Relaxed structures: GaSb/In0.9375Al0.0625As0.5Sb0.5 on GaSb(001)

Each layer is strained to the substrate's lattice, and an alloy is one quasirandom cell.

Bulk In0.9375Al0.0625As0.5Sb0.5, strained in its (001) plane (1 Al, 8 As, 15 In and 8 Sb atoms), relaxed in r2SCAN+rVV10:
32
Lattice="8.6394 0 0 0 8.6394 0 0 0 12.9172" pbc="T T T"
In 8.529 4.335 0.735
In 4.451 4.234 0.834
In 8.61 8.633 0.835
In 4.341 0.067 0.934
As 2.125 0.042 2.359
Sb 2.138 4.288 2.374
As 6.523 4.385 2.455
As 6.509 8.576 2.455
Al 6.497 6.483 3.805
In 6.553 2.16 3.933
In 2.171 6.593 3.933
In 2.052 2.055 4.036
Sb 4.458 6.528 5.508
Sb 8.526 6.51 5.51
Sb 4.335 2.124 5.614
As 8.59 2.109 5.586
In 8.626 4.227 7.114
In 8.537 0.073 7.239
In 4.32 4.359 7.24
In 4.443 8.615 7.365
Sb 2.13 0.026 8.918
As 6.533 0.045 8.934
Sb 2.111 4.283 8.913
Sb 6.517 4.289 8.917
In 6.578 6.581 10.483
In 6.485 2.072 10.604
In 2.034 6.474 10.604
In 2.167 2.154 10.726
Sb 4.346 6.504 12.148
As 4.376 2.117 12.199
As 8.594 2.132 12.192
As 8.583 6.517 12.172

A superlattice of the two layers (2 Al, 12 As, 24 Ga, 22 In and 36 Sb atoms), relaxed in r2SCAN:
96
Lattice="8.6394 0 0 0 8.6394 0 0 0 37.7037" pbc="T T T"
Ga 8.602 0.059 0.725
Ga 8.624 4.258 0.7
Ga 4.333 4.337 0.759
Ga 4.359 8.618 0.79
Sb 2.145 4.322 2.245
Sb 2.146 8.633 2.245
Sb 6.496 0.011 2.324
Sb 6.492 4.305 2.283
Ga 2.16 2.157 3.782
Ga 6.481 2.167 3.834
Ga 2.138 6.479 3.787
Ga 6.498 6.47 3.809
Sb 0.013 2.162 5.338
Sb 4.308 2.162 5.335
Sb 0.004 6.476 5.348
Sb 4.313 6.476 5.313
Ga 0.004 0.001 6.867
Ga 0.005 4.318 6.871
Ga 4.315 4.324 6.86
Ga 4.316 8.634 6.857
Sb 6.478 -0.001 8.391
Sb 2.162 4.322 8.395
Sb 6.478 4.32 8.39
Sb 2.162 8.638 8.395
Ga 2.161 2.162 9.919
Ga 6.478 2.161 9.922
Ga 2.161 6.477 9.922
Ga 6.48 6.479 9.925
Sb 4.316 2.164 11.448
Sb 0.004 2.163 11.452
Sb 0.005 6.477 11.453
Sb 4.315 6.478 11.453
Ga 0.011 0 12.978
Ga 4.31 0.005 12.972
Ga 0.002 4.32 12.991
Ga 4.318 4.317 12.985
Sb 2.165 0.006 14.526
Sb 6.476 0.001 14.471
Sb 2.164 4.316 14.528
Sb 6.475 4.322 14.512
Ga 6.48 2.139 16.012
Ga 6.459 6.504 16.017
Ga 2.161 2.162 16.078
Ga 2.177 6.479 16.057
Sb 8.619 6.504 17.518
Sb 4.357 2.139 17.566
Sb 8.604 2.144 17.563
Sb 4.337 6.497 17.579
In 4.438 4.315 19.294
In 8.538 4.346 19.255
In 8.61 8.62 19.329
In 4.344 0.002 19.365
As 2.141 0.024 20.829
Sb 2.151 4.305 20.873
As 6.504 4.403 20.931
As 6.494 8.562 20.924
Al 6.495 6.487 22.299
In 6.533 2.16 22.401
In 2.169 6.601 22.436
In 2.069 2.049 22.502
As 8.59 2.106 24.042
Sb 4.46 6.533 24.002
Sb 8.522 6.511 24.001
Sb 4.333 2.124 24.106
In 8.625 4.216 25.592
In 8.539 0.082 25.719
In 4.319 4.361 25.729
In 4.448 8.617 25.857
Sb 2.13 0.028 27.405
As 6.538 0.048 27.42
Sb 2.108 4.282 27.4
Sb 6.519 4.287 27.402
In 6.578 6.583 28.969
In 6.485 2.071 29.093
In 2.03 6.475 29.093
In 2.169 2.153 29.217
Sb 4.348 6.505 30.641
As 4.38 2.112 30.689
As 8.593 2.127 30.68
As 8.579 6.52 30.66
In 8.521 4.335 32.133
In 4.461 4.23 32.24
In 8.611 8.633 32.249
In 4.342 0.068 32.353
As 2.122 0.048 33.782
Sb 2.134 4.281 33.752
As 6.528 4.379 33.872
As 6.513 8.579 33.88
Al 6.494 6.479 35.222
In 2.166 6.57 35.316
In 2.026 2.079 35.446
In 6.588 2.16 35.37
Sb 4.435 6.49 36.921
Sb 8.539 6.489 36.923
Sb 4.328 2.146 37.008
As 8.606 2.143 37.069
